Relaxed crystal structures

Ba2Fe2As4O11 (I4/mcm), relaxed in r2SCAN+U:
{"group": "I4/mcm", "cell": {"a": 8.694, "c": 16.225}, "sites": [["Ba", "8h", 0.1726, 0.6726, 0], ["Fe", "8f", 0, 0, 0.1396], ["As", "16l", 0.1363, 0.6363, 0.3353], ["O", "4a", 0, 0, 0.25], ["O", "8g", 0, 0.5, 0.1168], ["O", "32m", 0.0763, 0.2089, 0.103]]}

Ba7ZnFe8As16O44 (Pm), relaxed in r2SCAN+U:
{"group": "Pm", "cell": {"a": 8.687, "b": 16.202, "c": 8.675, "beta": 90.39}, "sites": [["Zn", "1a", 0.0991, 0, 0.7882], ["Ba", "1a", 0.834, 0, 0.3312], ["Ba", "1a", 0.3286, 0, 0.1852], ["Ba", "1a", 0.6573, 0, 0.825], ["Ba", "1b", 0.6733, 0.5, 0.1714], ["Ba", "1b", 0.3267, 0.5, 0.8275], ["Ba", "1b", 0.8285, 0.5, 0.6729], ["Ba", "1b", 0.1718, 0.5, 0.3273], ["Fe", "2c", -0.0046, 0.1378, 0.006], ["Fe", "2c", 0.0002, 0.3586, -0.0012], ["Fe", "2c", 0.5042, 0.1408, 0.5007], ["Fe", "2c", 0.5014, 0.3616, 0.5002], ["As", "2c", 0.137, 0.3346, 0.6362], ["As", "2c", 0.8618, 0.3347, 0.3646], ["As", "2c", 0.3634, 0.3349, 0.1367], ["As", "2c", 0.6345, 0.3349, 0.8625], ["As", "2c", 0.6306, 0.1645, 0.1347], ["As", "2c", 0.3538, 0.1582, 0.8576], ["As", "2c", 0.8764, 0.1573, 0.6391], ["As", "2c", 0.1352, 0.1665, 0.368], ["O", "2c", 0.003, 0.2477, -0.007], ["O", "2c", 0.5109, 0.2514, 0.5037], ["O", "2c", 0.0135, 0.111, 0.5078], ["O", "2c", 0.4886, 0.1151, 0.004], ["O", "2c", -0.0003, 0.3825, 0.5], ["O", "2c", 0.4991, 0.3825, -0.0004], ["O", "2c", 0.0739, 0.1044, 0.21], ["O", "2c", 0.7856, 0.1041, 0.0686], ["O", "2c", 0.9317, 0.0897, 0.7934], ["O", "2c", 0.2019, 0.0901, 0.9143], ["O", "2c", 0.7161, 0.1011, 0.5766], ["O", "2c", 0.5846, 0.1026, 0.2927], ["O", "2c", 0.3017, 0.113, 0.4093], ["O", "2c", 0.4277, 0.1027, 0.7055], ["O", "2c", 0.5759, 0.3987, 0.7094], ["O", "2c", 0.2908, 0.3968, 0.5759], ["O", "2c", 0.4239, 0.3975, 0.2907], ["O", "2c", 0.7098, 0.3986, 0.4236], ["O", "2c", 0.2079, 0.3965, 0.0764], ["O", "2c", 0.0764, 0.3964, 0.791], ["O", "2c", 0.7911, 0.3955, 0.9235], ["O", "2c", 0.9233, 0.3948, 0.2081]]}

Ba7CuFe8As16O44 (Pm), relaxed in r2SCAN+U:
{"group": "Pm", "cell": {"a": 8.682, "b": 16.215, "c": 8.684, "beta": 90.45}, "sites": [["Cu", "1a", 0.0875, 0, 0.8133], ["Ba", "1a", 0.8353, 0, 0.3322], ["Ba", "1a", 0.3282, 0, 0.1883], ["Ba", "1a", 0.6575, 0, 0.8253], ["Ba", "1b", 0.6732, 0.5, 0.1714], ["Ba", "1b", 0.3265, 0.5, 0.8273], ["Ba", "1b", 0.8285, 0.5, 0.6731], ["Ba", "1b", 0.1717, 0.5, 0.3271], ["Fe", "2c", -0.0052, 0.138, 0.007], ["Fe", "2c", 0, 0.3586, -0.0012], ["Fe", "2c", 0.5046, 0.1412, 0.501], ["Fe", "2c", 0.5015, 0.3617, 0.5002], ["As", "2c", 0.1369, 0.3348, 0.6359], ["As", "2c", 0.8615, 0.335, 0.3648], ["As", "2c", 0.3633, 0.335, 0.1364], ["As", "2c", 0.6342, 0.3351, 0.8626], ["As", "2c", 0.6299, 0.1641, 0.135], ["As", "2c", 0.3531, 0.157, 0.8574], ["As", "2c", 0.877, 0.1573, 0.6389], ["As", "2c", 0.1357, 0.1683, 0.3666], ["O", "2c", 0.0027, 0.2477, -0.0069], ["O", "2c", 0.5125, 0.2517, 0.5039], ["O", "2c", 0.0106, 0.1137, 0.5033], ["O", "2c", 0.4874, 0.1144, 0.005], ["O", "2c", -0.0005, 0.3828, 0.5001], ["O", "2c", 0.4989, 0.3827, -0.0005], ["O", "2c", 0.0748, 0.1053, 0.2097], ["O", "2c", 0.7852, 0.1041, 0.0682], ["O", "2c", 0.9339, 0.0893, 0.7935], ["O", "2c", 0.2011, 0.0888, 0.9163], ["O", "2c", 0.7168, 0.1009, 0.5771], ["O", "2c", 0.585, 0.1025, 0.2933], ["O", "2c", 0.3017, 0.1146, 0.4098], ["O", "2c", 0.4303, 0.1031, 0.7061], ["O", "2c", 0.5759, 0.3988, 0.7095], ["O", "2c", 0.2909, 0.3969, 0.5758], ["O", "2c", 0.4237, 0.3973, 0.2907], ["O", "2c", 0.7096, 0.399, 0.4236], ["O", "2c", 0.2076, 0.3966, 0.0763], ["O", "2c", 0.0764, 0.3963, 0.7909], ["O", "2c", 0.7911, 0.3956, 0.9236], ["O", "2c", 0.923, 0.3947, 0.2081]]}

Ba7Fe8PdAs16O44 (Pm), relaxed in r2SCAN+U:
{"group": "Pm", "cell": {"a": 8.689, "b": 16.242, "c": 8.699, "beta": 90.48}, "sites": [["Pd", "1a", 0.0802, 0, 0.825], ["Ba", "1a", 0.8366, 0, 0.3309], ["Ba", "1a", 0.3274, 0, 0.1873], ["Ba", "1a", 0.6605, 0, 0.8244], ["Ba", "1b", 0.6727, 0.5, 0.1723], ["Ba", "1b", 0.3267, 0.5, 0.8274], ["Ba", "1b", 0.828, 0.5, 0.6735], ["Ba", "1b", 0.1723, 0.5, 0.3277], ["Fe", "2c", -0.0058, 0.1394, 0.0088], ["Fe", "2c", -0.0002, 0.3597, -0.0001], ["Fe", "2c", 0.5043, 0.1409, 0.4991], ["Fe", "2c", 0.5016, 0.3612, 0.5005], ["As", "2c", 0.1366, 0.3352, 0.6364], ["As", "2c", 0.8621, 0.3357, 0.3649], ["As", "2c", 0.3631, 0.3353, 0.1363], ["As", "2c", 0.6346, 0.3355, 0.8636], ["As", "2c", 0.6303, 0.164, 0.1349], ["As", "2c", 0.3586, 0.1586, 0.8549], ["As", "2c", 0.8744, 0.1599, 0.633], ["As", "2c", 0.1369, 0.169, 0.3655], ["O", "2c", 0.0008, 0.2491, -0.0028], ["O", "2c", 0.5125, 0.2514, 0.5032], ["O", "2c", 0.0089, 0.1159, 0.501], ["O", "2c", 0.4894, 0.1146, 0.0029], ["O", "2c", -0.0004, 0.3833, 0.5006], ["O", "2c", 0.4989, 0.3831, -0.0001], ["O", "2c", 0.0756, 0.1058, 0.21], ["O", "2c", 0.7856, 0.104, 0.07], ["O", "2c", 0.9303, 0.0956, 0.7931], ["O", "2c", 0.2028, 0.094, 0.9182], ["O", "2c", 0.7168, 0.1011, 0.574], ["O", "2c", 0.5835, 0.102, 0.2918], ["O", "2c", 0.3012, 0.1142, 0.4102], ["O", "2c", 0.433, 0.1031, 0.7053], ["O", "2c", 0.5761, 0.3984, 0.7098], ["O", "2c", 0.2911, 0.3967, 0.5764], ["O", "2c", 0.4236, 0.397, 0.2911], ["O", "2c", 0.7094, 0.3989, 0.4241], ["O", "2c", 0.2078, 0.3972, 0.0767], ["O", "2c", 0.0764, 0.3965, 0.7914], ["O", "2c", 0.7908, 0.3964, 0.9244], ["O", "2c", 0.9232, 0.3958, 0.2091]]}

Ba7NiFe8As16O44 (Pm), relaxed in r2SCAN+U:
{"group": "Pm", "cell": {"a": 8.676, "b": 16.206, "c": 8.689, "beta": 90.51}, "sites": [["Ni", "1a", 0.0842, 0, 0.8206], ["Ba", "1a", 0.8356, 0, 0.3324], ["Ba", "1a", 0.3283, 0, 0.1892], ["Ba", "1a", 0.6575, 0, 0.8258], ["Ba", "1b", 0.6734, 0.5, 0.1713], ["Ba", "1b", 0.3265, 0.5, 0.8273], ["Ba", "1b", 0.8287, 0.5, 0.6733], ["Ba", "1b", 0.1716, 0.5, 0.327], ["Fe", "2c", -0.0051, 0.1376, 0.0076], ["Fe", "2c", 0.0001, 0.3583, -0.0013], ["Fe", "2c", 0.5054, 0.1412, 0.5013], ["Fe", "2c", 0.5016, 0.3618, 0.5003], ["As", "2c", 0.1372, 0.3347, 0.6358], ["As", "2c", 0.8614, 0.3348, 0.365], ["As", "2c", 0.3633, 0.3349, 0.1363], ["As", "2c", 0.6342, 0.335, 0.8626], ["As", "2c", 0.6293, 0.1642, 0.1346], ["As", "2c", 0.3517, 0.156, 0.8566], ["As", "2c", 0.8787, 0.1566, 0.6396], ["As", "2c", 0.136, 0.1685, 0.3668], ["O", "2c", 0.0033, 0.2473, -0.0073], ["O", "2c", 0.5131, 0.2517, 0.5046], ["O", "2c", 0.0111, 0.1135, 0.503], ["O", "2c", 0.4862, 0.1142, 0.0052], ["O", "2c", -0.0004, 0.3828, 0.5], ["O", "2c", 0.4989, 0.3827, -0.0005], ["O", "2c", 0.0749, 0.1053, 0.2102], ["O", "2c", 0.7846, 0.1042, 0.0677], ["O", "2c", 0.935, 0.0879, 0.7938], ["O", "2c", 0.2001, 0.0872, 0.9165], ["O", "2c", 0.7175, 0.1008, 0.5776], ["O", "2c", 0.5856, 0.1027, 0.2933], ["O", "2c", 0.3024, 0.115, 0.4097], ["O", "2c", 0.4307, 0.1026, 0.7059], ["O", "2c", 0.576, 0.3988, 0.7096], ["O", "2c", 0.291, 0.397, 0.5757], ["O", "2c", 0.4237, 0.3972, 0.2906], ["O", "2c", 0.7097, 0.3991, 0.4236], ["O", "2c", 0.2075, 0.3966, 0.0763], ["O", "2c", 0.0766, 0.3961, 0.7909], ["O", "2c", 0.7913, 0.3954, 0.9236], ["O", "2c", 0.923, 0.3943, 0.2081]]}

Ba7CuFe8As16O44 (Amm2), relaxed in r2SCAN+U:
{"group": "Amm2", "cell": {"a": 16.195, "b": 12.272, "c": 12.267}, "sites": [["Ba", "2a", 0, 0, 0], ["Ba", "2a", 0, 0, 0.3452], ["Ba", "2b", 0.5, 0, 0.5094], ["Ba", "4d", 0, 0.1725, 0.6728], ["Ba", "4e", 0.5, 0.1809, 0.1803], ["Cu", "2b", 0.5, 0, 0.9536], ["Fe", "8f", 0.1404, 0.2492, 0.9233], ["Fe", "8f", 0.3615, 0.2499, 0.4199], ["As", "4c", 0.165, 0, 0.5357], ["As", "4c", 0.165, 0, 0.8085], ["As", "4c", 0.3361, 0, 0.308], ["As", "4c", 0.34, 0, 0.0327], ["As", "8f", 0.1655, 0.1364, 0.1719], ["As", "8f", 0.3318, 0.1351, 0.6698], ["O", "4c", 0.117, 0, 0.6722], ["O", "4c", 0.1176, 0, 0.1726], ["O", "4c", 0.3796, 0, 0.6678], ["O", "4c", 0.3847, 0, 0.1693], ["O", "8f", 0.1029, 0.1074, 0.856], ["O", "8f", 0.1031, 0.1077, 0.4886], ["O", "8f", 0.1025, 0.1834, 0.0654], ["O", "8f", 0.1047, 0.1839, 0.2802], ["O", "8f", 0.251, 0.2445, 0.928], ["O", "8f", 0.3895, 0.188, 0.7773], ["O", "8f", 0.3954, 0.1873, 0.5639], ["O", "8f", 0.3977, 0.1064, 0.3563], ["O", "8f", 0.4085, 0.1021, 0.9825]]}

Ba7CuFe8As16O44 (Pm), relaxed in HSE06:
{"group": "Pm", "cell": {"a": 8.672, "b": 16.304, "c": 8.673, "beta": 90.45}, "sites": [["Cu", "1a", 0.0879, 0, 0.8125], ["Ba", "1a", 0.8327, 0, 0.3316], ["Ba", "1a", 0.3273, 0, 0.1907], ["Ba", "1a", 0.6569, 0, 0.8225], ["Ba", "1b", 0.6753, 0.5, 0.1734], ["Ba", "1b", 0.3253, 0.5, 0.8257], ["Ba", "1b", 0.8271, 0.5, 0.6746], ["Ba", "1b", 0.1739, 0.5, 0.3257], ["Fe", "2c", -0.0058, 0.1392, 0.0073], ["Fe", "2c", 0.0003, 0.3575, -0.0011], ["Fe", "2c", 0.5039, 0.1422, 0.5013], ["Fe", "2c", 0.5018, 0.3605, 0.5004], ["As", "2c", 0.1361, 0.3357, 0.6349], ["As", "2c", 0.8633, 0.3359, 0.366], ["As", "2c", 0.3649, 0.3361, 0.1355], ["As", "2c", 0.6335, 0.3361, 0.8641], ["As", "2c", 0.6284, 0.1631, 0.1339], ["As", "2c", 0.3535, 0.1558, 0.8592], ["As", "2c", 0.8776, 0.1562, 0.6385], ["As", "2c", 0.1344, 0.1673, 0.3671], ["O", "2c", 0.0021, 0.2477, -0.0064], ["O", "2c", 0.5116, 0.2516, 0.5036], ["O", "2c", 0.0091, 0.1129, 0.5017], ["O", "2c", 0.4877, 0.1129, 0.0049], ["O", "2c", 0.0001, 0.3843, 0.5], ["O", "2c", 0.4994, 0.3844, -0.0002], ["O", "2c", 0.075, 0.1059, 0.2088], ["O", "2c", 0.7855, 0.1048, 0.0685], ["O", "2c", 0.934, 0.0893, 0.7934], ["O", "2c", 0.2005, 0.0889, 0.9158], ["O", "2c", 0.7162, 0.1015, 0.5773], ["O", "2c", 0.5848, 0.1029, 0.2936], ["O", "2c", 0.3015, 0.115, 0.4098], ["O", "2c", 0.431, 0.1039, 0.7061], ["O", "2c", 0.5766, 0.3981, 0.7092], ["O", "2c", 0.2917, 0.3962, 0.5764], ["O", "2c", 0.4237, 0.3968, 0.2914], ["O", "2c", 0.7096, 0.3982, 0.4235], ["O", "2c", 0.2074, 0.3959, 0.0767], ["O", "2c", 0.077, 0.3956, 0.7915], ["O", "2c", 0.7919, 0.395, 0.9234], ["O", "2c", 0.9231, 0.3941, 0.2078]]}

Ba7Fe8CrAs16O44 (Pm), relaxed in r2SCAN+U:
{"group": "Pm", "cell": {"a": 8.689, "b": 16.215, "c": 8.683, "beta": 90.38}, "sites": [["Cr", "1a", 0.0897, 0, 0.8074], ["Ba", "1a", 0.8348, 0, 0.3316], ["Ba", "1a", 0.3288, 0, 0.1879], ["Ba", "1a", 0.657, 0, 0.825], ["Ba", "1b", 0.6734, 0.5, 0.1717], ["Ba", "1b", 0.3266, 0.5, 0.8278], ["Ba", "1b", 0.8286, 0.5, 0.6734], ["Ba", "1b", 0.1719, 0.5, 0.3273], ["Fe", "2c", -0.005, 0.1379, 0.007], ["Fe", "2c", 0.0001, 0.3586, -0.0008], ["Fe", "2c", 0.5037, 0.1411, 0.5009], ["Fe", "2c", 0.5015, 0.3617, 0.5004], ["As", "2c", 0.137, 0.3348, 0.6362], ["As", "2c", 0.862, 0.335, 0.365], ["As", "2c", 0.3636, 0.335, 0.1369], ["As", "2c", 0.6346, 0.3351, 0.8629], ["As", "2c", 0.6308, 0.1643, 0.1355], ["As", "2c", 0.3557, 0.159, 0.858], ["As", "2c", 0.8747, 0.1589, 0.6373], ["As", "2c", 0.1355, 0.1677, 0.3668], ["O", "2c", 0.0022, 0.2477, -0.0058], ["O", "2c", 0.5111, 0.2517, 0.5034], ["O", "2c", 0.01, 0.1137, 0.5043], ["O", "2c", 0.4886, 0.1151, 0.0048], ["O", "2c", -0.0002, 0.3829, 0.5003], ["O", "2c", 0.4992, 0.3828, -0.0001], ["O", "2c", 0.0748, 0.1047, 0.2101], ["O", "2c", 0.7854, 0.1037, 0.0694], ["O", "2c", 0.9317, 0.0915, 0.7923], ["O", "2c", 0.203, 0.0913, 0.9157], ["O", "2c", 0.7157, 0.1014, 0.5767], ["O", "2c", 0.584, 0.1025, 0.2932], ["O", "2c", 0.3008, 0.1135, 0.4112], ["O", "2c", 0.4299, 0.1035, 0.7067], ["O", "2c", 0.5761, 0.3987, 0.7097], ["O", "2c", 0.291, 0.3969, 0.5762], ["O", "2c", 0.4239, 0.3975, 0.291], ["O", "2c", 0.7098, 0.3988, 0.4239], ["O", "2c", 0.2079, 0.3964, 0.0766], ["O", "2c", 0.0765, 0.3963, 0.7913], ["O", "2c", 0.7912, 0.3956, 0.9238], ["O", "2c", 0.9233, 0.3949, 0.2084]]}

Ba7CuFe8As16O44 (P1), relaxed in r2SCAN+U:
{"group": "P1", "cell": {"a": 8.679, "b": 16.134, "c": 8.671, "alpha": 90.03, "beta": 90.37, "gamma": 90.02}, "sites": [["Fe", "1a", 0.098, 0.004, 0.79], ["Ba", "1a", 0.8327, 0.003, 0.3329], ["Ba", "1a", 0.3271, 0.0035, 0.186], ["Ba", "1a", 0.6554, 0.0032, 0.8263], ["Ba", "1a", 0.6717, 0.5008, 0.1722], ["Ba", "1a", 0.3235, 0.5005, 0.83], ["Ba", "1a", 0.8269, 0.5008, 0.6755], ["Ba", "1a", 0.1685, 0.5006, 0.3279], ["Cu", "1a", 0.9939, 0.1302, 0.0041], ["Fe", "1a", 0.993, 0.8648, 0.0087], ["Fe", "1a", -0.0025, 0.355, 1.0004], ["Fe", "1a", -0.0022, 0.6431, 1.0006], ["Fe", "1a", 0.5003, 0.1436, 0.5005], ["Fe", "1a", 0.5018, 0.8616, 0.5025], ["Fe", "1a", 0.4989, 0.3646, 0.5018], ["Fe", "1a", 0.4988, 0.6398, 0.5019], ["As", "1a", 0.1354, 0.3347, 0.6365], ["As", "1a", 0.135, 0.6668, 0.6379], ["As", "1a", 0.8582, 0.3352, 0.367], ["As", "1a", 0.8595, 0.667, 0.3665], ["As", "1a", 0.3623, 0.3348, 0.1392], ["As", "1a", 0.361, 0.6667, 0.1385], ["As", "1a", 0.6313, 0.3352, 0.863], ["As", "1a", 0.632, 0.6668, 0.8641], ["As", "1a", 0.6338, 0.1678, 0.1345], ["As", "1a", 0.6286, 0.8375, 0.1369], ["As", "1a", 0.353, 0.1635, 0.8585], ["As", "1a", 0.3525, 0.8436, 0.8596], ["As", "1a", 0.8723, 0.1632, 0.6393], ["As", "1a", 0.874, 0.8446, 0.641], ["As", "1a", 0.1306, 0.1713, 0.3627], ["As", "1a", 0.1339, 0.836, 0.3701], ["O", "1a", -0.0005, 0.2469, 0.9934], ["O", "1a", 0.0011, 0.7545, 0.9948], ["O", "1a", 0.5089, 0.2542, 0.5053], ["O", "1a", 0.5076, 0.7505, 0.5054], ["O", "1a", 0.0083, 0.1175, 0.5054], ["O", "1a", 0.0115, 0.8914, 0.5101], ["O", "1a", 0.4891, 0.1198, 0.0034], ["O", "1a", 0.4866, 0.8871, 0.0059], ["O", "1a", -0.0029, 0.3832, 0.5017], ["O", "1a", -0.0026, 0.619, 0.5017], ["O", "1a", 0.4969, 0.383, 0.0013], ["O", "1a", 0.4967, 0.6189, 0.0013], ["O", "1a", 0.0704, 0.1058, 0.2094], ["O", "1a", 0.0722, 0.8982, 0.2122], ["O", "1a", 0.7851, 0.104, 0.0699], ["O", "1a", 0.7833, 0.8982, 0.0705], ["O", "1a", 0.93, 0.0943, 0.7913], ["O", "1a", 0.9296, 0.9127, 0.7953], ["O", "1a", 0.2022, 0.0945, 0.9164], ["O", "1a", 0.2002, 0.912, 0.9162], ["O", "1a", 0.7126, 0.1052, 0.5786], ["O", "1a", 0.7139, 0.9012, 0.5786], ["O", "1a", 0.5831, 0.1062, 0.2924], ["O", "1a", 0.5825, 0.8998, 0.2946], ["O", "1a", 0.2974, 0.1177, 0.4077], ["O", "1a", 0.2998, 0.8905, 0.4115], ["O", "1a", 0.4228, 0.1061, 0.7057], ["O", "1a", 0.4257, 0.8998, 0.7077], ["O", "1a", 0.573, 0.4007, 0.7117], ["O", "1a", 0.5737, 0.6027, 0.7111], ["O", "1a", 0.2877, 0.3987, 0.577], ["O", "1a", 0.2885, 0.6042, 0.5778], ["O", "1a", 0.4219, 0.3993, 0.2917], ["O", "1a", 0.4213, 0.6038, 0.2924], ["O", "1a", 0.7078, 0.4009, 0.4257], ["O", "1a", 0.7073, 0.6028, 0.4251], ["O", "1a", 0.2046, 0.3946, 0.0787], ["O", "1a", 0.2054, 0.6047, 0.0779], ["O", "1a", 0.0747, 0.3947, 0.7935], ["O", "1a", 0.0739, 0.6048, 0.7928], ["O", "1a", 0.7896, 0.3943, 0.9244], ["O", "1a", 0.7888, 0.606, 0.9254], ["O", "1a", 0.9201, 0.3937, 0.2089], ["O", "1a", 0.921, 0.6068, 0.2098]]}
